Relaxed structures: P63mc AlN(10-10) on P41212 SiO2(001)

5 cells of AlN(10-10) on 3 of SiO2(001), with [0001] along [100]; the film is strained by −0.4% and −4.2% in the plane and +1.5% along its normal. The learned potential PET-MAD placed the film on the substrate, for up to three pairs of terminations. DFT then relaxed up to 6 Å on each side of the interface, with the rest of the substrate held and the rest of the film rigid, and the same atoms of each slab alone.

The strained slab of P63mc AlN(10-10) alone (70 Al and 70 N atoms), relaxed in r2SCAN+rVV10:
140
Lattice="4.9536 0 0 0 14.861 0 0 0 30.72" pbc="T T F"
N 3.656 0.236 6.716
N 3.656 3.208 6.716
N 3.656 6.18 6.716
N 3.656 9.152 6.716
N 3.656 12.124 6.716
Al 0.436 0.236 6.949
Al 0.436 3.208 6.949
Al 0.436 6.18 6.949
Al 0.436 9.152 6.949
Al 0.436 12.124 6.949
Al 3.071 1.722 7.558
Al 3.071 4.694 7.558
Al 3.071 7.666 7.558
Al 3.071 10.638 7.558
Al 3.071 13.61 7.558
N 1.191 1.722 7.659
N 1.191 4.694 7.659
N 1.191 7.666 7.659
N 1.191 10.638 7.659
N 1.191 13.611 7.659
N 3.64 1.722 9.421
N 3.64 4.694 9.421
N 3.64 7.666 9.421
N 3.64 10.639 9.421
N 3.64 13.611 9.421
Al 0.557 1.722 9.477
Al 0.557 4.694 9.477
Al 0.557 7.666 9.477
Al 0.557 10.639 9.477
Al 0.557 13.611 9.477
N 1.169 0.236 10.39
Al 3.056 0.236 10.36
N 1.169 3.208 10.39
Al 3.056 3.208 10.36
N 1.169 6.18 10.39
Al 3.056 6.18 10.36
N 1.169 9.153 10.39
Al 3.056 9.153 10.36
N 1.169 12.125 10.39
Al 3.056 12.125 10.36
Al 0.568 0.236 12.17
N 3.64 0.236 12.155
Al 0.568 3.209 12.17
N 3.64 3.208 12.155
Al 0.568 6.181 12.17
N 3.64 6.181 12.155
Al 0.568 9.153 12.17
N 3.64 9.153 12.155
Al 0.568 12.125 12.17
N 3.64 12.125 12.155
N 1.163 1.723 13.115
Al 3.045 1.722 13.1
N 1.163 4.695 13.115
Al 3.045 4.695 13.1
N 1.163 7.667 13.115
Al 3.045 7.667 13.1
N 1.163 10.639 13.115
Al 3.045 10.639 13.1
N 1.163 13.612 13.115
Al 3.045 13.611 13.1
Al 0.568 1.722 14.895
N 3.64 1.722 14.88
Al 0.568 4.695 14.895
N 3.64 4.695 14.88
Al 0.568 7.667 14.895
N 3.64 7.667 14.88
Al 0.568 10.639 14.895
N 3.64 10.639 14.88
Al 0.568 13.611 14.895
N 3.64 13.611 14.88
N 1.163 0.237 15.84
Al 3.045 0.236 15.825
N 1.163 3.209 15.84
Al 3.045 3.208 15.825
N 1.163 6.181 15.84
Al 3.045 6.181 15.825
N 1.163 9.153 15.84
Al 3.045 9.153 15.825
N 1.163 12.125 15.84
Al 3.045 12.125 15.825
Al 0.568 0.236 17.62
N 3.64 0.236 17.605
Al 0.568 3.209 17.62
N 3.64 3.208 17.605
Al 0.568 6.181 17.62
N 3.64 6.181 17.605
Al 0.568 9.153 17.62
N 3.64 9.153 17.605
Al 0.568 12.125 17.62
N 3.64 12.125 17.605
N 1.163 1.723 18.565
Al 3.045 1.722 18.551
N 1.163 4.695 18.565
Al 3.045 4.695 18.551
N 1.163 7.667 18.565
Al 3.045 7.667 18.551
N 1.163 10.639 18.565
Al 3.045 10.639 18.551
N 1.163 13.612 18.565
Al 3.045 13.611 18.551
N 3.647 1.722 20.329
N 3.647 4.694 20.329
N 3.647 7.666 20.329
N 3.647 10.638 20.329
N 3.647 13.61 20.329
Al 0.578 1.722 20.352
Al 0.578 4.694 20.352
Al 0.578 7.666 20.352
Al 0.578 10.638 20.352
Al 0.578 13.61 20.352
Al 3.031 0.235 21.234
Al 3.031 3.208 21.234
Al 3.031 6.18 21.234
Al 3.031 9.152 21.234
Al 3.031 12.124 21.234
N 1.162 0.236 21.288
N 1.162 3.208 21.288
N 1.162 6.18 21.288
N 1.162 9.152 21.288
N 1.162 12.124 21.288
Al 0.595 0.235 23.148
N 3.668 0.235 23.058
Al 0.595 3.207 23.148
N 3.668 3.207 23.058
Al 0.595 6.179 23.148
N 3.668 6.179 23.058
Al 0.595 9.151 23.148
N 3.668 9.151 23.058
Al 0.595 12.124 23.148
N 3.668 12.124 23.058
Al 2.916 1.722 23.764
Al 2.916 4.694 23.764
Al 2.916 7.666 23.764
Al 2.916 10.638 23.764
Al 2.916 13.61 23.764
N 1.18 1.72 23.988
N 1.18 4.692 23.988
N 1.18 7.665 23.988
N 1.18 10.637 23.988
N 1.18 13.609 23.988

The interface (70 Al, 70 N, 66 O and 33 Si atoms), relaxed in r2SCAN+rVV10:
239
Lattice="4.9536 0 0 0 14.861 0 0 0 50.4" pbc="T T F"
O 4.165 1.311 7.018
O 4.165 6.264 7.018
O 4.165 11.218 7.018
Si 0.475 0.944 7.762
Si 0.475 5.897 7.762
Si 0.475 10.851 7.762
O 1.103 4.433 7.929
O 1.103 9.387 7.929
O 1.103 14.34 7.929
O 1.343 1.916 8.698
O 1.343 6.87 8.698
O 1.343 11.824 8.698
Si 1.529 3.457 9.148
Si 1.529 8.41 9.148
Si 1.529 13.364 9.148
O 3.064 3.669 9.585
O 3.064 8.622 9.585
O 3.064 13.576 9.585
O 0.587 3.775 10.427
O 0.587 8.728 10.427
O 0.587 13.682 10.427
Si 4 3.99 10.86
Si 4 8.944 10.86
Si 4 13.897 10.86
O 3.791 0.576 11.299
O 3.791 5.529 11.299
O 3.791 10.483 11.299
O 3.651 3.046 12.118
O 3.651 7.999 12.118
O 3.651 12.953 12.118
Si 3.441 1.513 12.568
Si 3.441 6.466 12.568
Si 3.441 11.42 12.568
O 1.908 1.302 13.018
O 1.908 6.256 13.018
O 1.908 11.21 13.018
O 4.385 1.174 13.832
O 4.385 6.128 13.832
O 4.385 11.082 13.832
Si 0.964 0.964 14.282
Si 0.964 5.918 14.282
Si 0.964 10.872 14.282
O 1.174 4.385 14.732
O 1.174 9.338 14.732
O 1.174 14.292 14.732
O 1.302 1.908 15.546
O 1.302 6.862 15.546
O 1.302 11.815 15.546
Si 1.513 3.441 15.996
Si 1.513 8.395 15.996
Si 1.513 13.348 15.996
O 3.046 3.651 16.446
O 3.046 8.605 16.446
O 3.046 13.559 16.446
O 0.569 3.779 17.26
O 0.569 8.733 17.26
O 0.569 13.687 17.26
Si 3.989 3.989 17.71
Si 3.989 8.943 17.71
Si 3.989 13.897 17.71
O 3.779 0.569 18.16
O 3.779 5.523 18.16
O 3.779 10.476 18.16
O 3.651 3.046 18.974
O 3.651 7.999 18.974
O 3.651 12.953 18.974
Si 3.441 1.513 19.423
Si 3.441 6.466 19.423
Si 3.441 11.42 19.423
O 1.873 1.348 19.711
O 1.918 11.252 19.935
O 1.909 6.295 19.963
O 4.335 5.993 20.648
O 4.433 1.181 20.693
O 4.388 11.031 20.67
Si 1.064 1.117 21.085
Si 0.881 6.062 21.187
Si 0.941 11.198 21.224
O 1.675 14.657 21.726
O 1.107 4.714 21.998
O 1.288 9.836 22.042
O 1.538 2.247 22.125
O 0.835 7.298 22.209
O 0.999 12.429 22.217
Si 1.622 3.568 22.978
Si 1.343 8.568 22.971
Si 1.654 13.702 23.041
O 3.115 3.997 23.415
O 3.164 13.205 23.485
O 2.779 8.18 23.617
O 3.327 10.65 23.833
O 0.665 3.193 24.311
O 0.372 8.858 24.341
O 1.021 14.541 24.254
Si 3.666 9.219 24.449
Si 3.844 12.098 24.42
O 0.23 5.528 24.487
Si 4.191 4.242 24.571
O 0.512 11.933 24.551
Al 0.593 0.144 25.914
N 3.769 3.384 26.047
N 3.756 0.252 26.118
N 3.59 9.181 26.149
Al 0.699 3.151 26.211
Al 0.423 6.106 26.163
N 3.577 12.144 26.152
N 3.567 6.192 26.289
Al 0.525 9.117 26.262
Al 0.571 12.139 26.276
Al 3.157 1.717 26.901
N 1.273 1.649 26.965
Al 3.066 13.732 27.014
N 1.183 4.659 27.119
Al 3.035 4.744 27.146
N 1.114 7.629 27.052
Al 2.98 7.623 27.094
N 1.139 10.598 27.109
Al 2.997 10.691 27.105
N 1.198 13.619 27.085
Al 0.613 1.701 28.784
N 3.677 1.758 28.77
N 3.624 10.652 28.848
Al 0.577 13.642 28.843
N 3.652 13.616 28.835
Al 0.566 4.671 28.887
N 3.651 4.692 28.904
Al 0.531 7.651 28.87
N 3.611 7.702 28.864
Al 0.544 10.645 28.909
N 1.186 0.249 29.797
Al 3.076 0.266 29.75
N 1.179 3.181 29.797
Al 3.061 3.189 29.785
N 1.159 6.183 29.803
Al 3.042 6.186 29.8
N 1.148 9.146 29.801
Al 3.027 9.169 29.807
N 1.161 12.135 29.802
Al 3.044 12.163 29.79
Al 0.571 0.244 31.584
N 3.643 0.244 31.569
Al 0.571 3.216 31.584
N 3.643 3.216 31.569
Al 0.571 6.188 31.584
N 3.643 6.188 31.569
Al 0.571 9.16 31.584
N 3.643 9.16 31.569
Al 0.571 12.132 31.584
N 3.643 12.132 31.569
N 1.166 1.73 32.529
Al 3.048 1.73 32.514
N 1.166 4.702 32.529
Al 3.048 4.702 32.514
N 1.166 7.674 32.529
Al 3.048 7.674 32.514
N 1.166 10.647 32.529
Al 3.048 10.646 32.514
N 1.166 13.619 32.529
Al 3.048 13.618 32.514
Al 0.571 1.73 34.309
N 3.643 1.73 34.294
Al 0.571 4.702 34.309
N 3.643 4.702 34.294
Al 0.571 7.674 34.309
N 3.643 7.674 34.294
Al 0.571 10.646 34.309
N 3.643 10.646 34.294
Al 0.571 13.619 34.309
N 3.643 13.618 34.294
Al 3.048 0.244 35.239
Al 3.048 3.216 35.239
Al 3.048 6.188 35.239
Al 3.048 9.16 35.239
Al 3.048 12.132 35.239
N 1.166 0.244 35.254
N 1.166 3.216 35.254
N 1.166 6.188 35.254
N 1.166 9.161 35.254
N 1.166 12.133 35.254
Al 0.571 0.244 37.034
N 3.643 0.244 37.019
Al 0.571 3.216 37.034
N 3.643 3.216 37.019
Al 0.571 6.188 37.034
N 3.643 6.188 37.019
Al 0.571 9.16 37.034
N 3.643 9.16 37.019
Al 0.571 12.132 37.034
N 3.643 12.132 37.019
N 1.166 1.73 37.979
Al 3.048 1.73 37.964
N 1.166 4.702 37.979
Al 3.048 4.702 37.964
N 1.166 7.674 37.979
Al 3.048 7.674 37.964
N 1.166 10.647 37.979
Al 3.048 10.646 37.964
N 1.166 13.619 37.979
Al 3.048 13.618 37.964
N 3.65 1.729 39.743
N 3.65 4.701 39.743
N 3.65 7.673 39.743
N 3.65 10.645 39.743
N 3.65 13.618 39.743
Al 0.581 1.729 39.765
Al 0.581 4.701 39.765
Al 0.581 7.673 39.765
Al 0.581 10.646 39.765
Al 0.581 13.618 39.765
Al 3.034 0.243 40.648
Al 3.034 3.215 40.648
Al 3.034 6.187 40.648
Al 3.034 9.159 40.648
Al 3.034 12.132 40.648
N 1.165 0.243 40.702
N 1.165 3.215 40.702
N 1.165 6.187 40.702
N 1.165 9.159 40.702
N 1.165 12.132 40.702
N 3.672 0.242 42.472
N 3.672 3.214 42.472
N 3.672 6.186 42.472
N 3.672 9.159 42.472
N 3.672 12.131 42.472
Al 0.598 0.242 42.561
Al 0.598 3.214 42.561
Al 0.598 6.186 42.561
Al 0.598 9.159 42.561
Al 0.598 12.131 42.561
Al 2.919 1.729 43.177
Al 2.919 4.701 43.177
Al 2.919 7.673 43.177
Al 2.919 10.645 43.177
Al 2.919 13.618 43.177
N 1.183 1.728 43.401
N 1.183 4.7 43.401
N 1.183 7.672 43.401
N 1.183 10.644 43.401
N 1.183 13.616 43.401
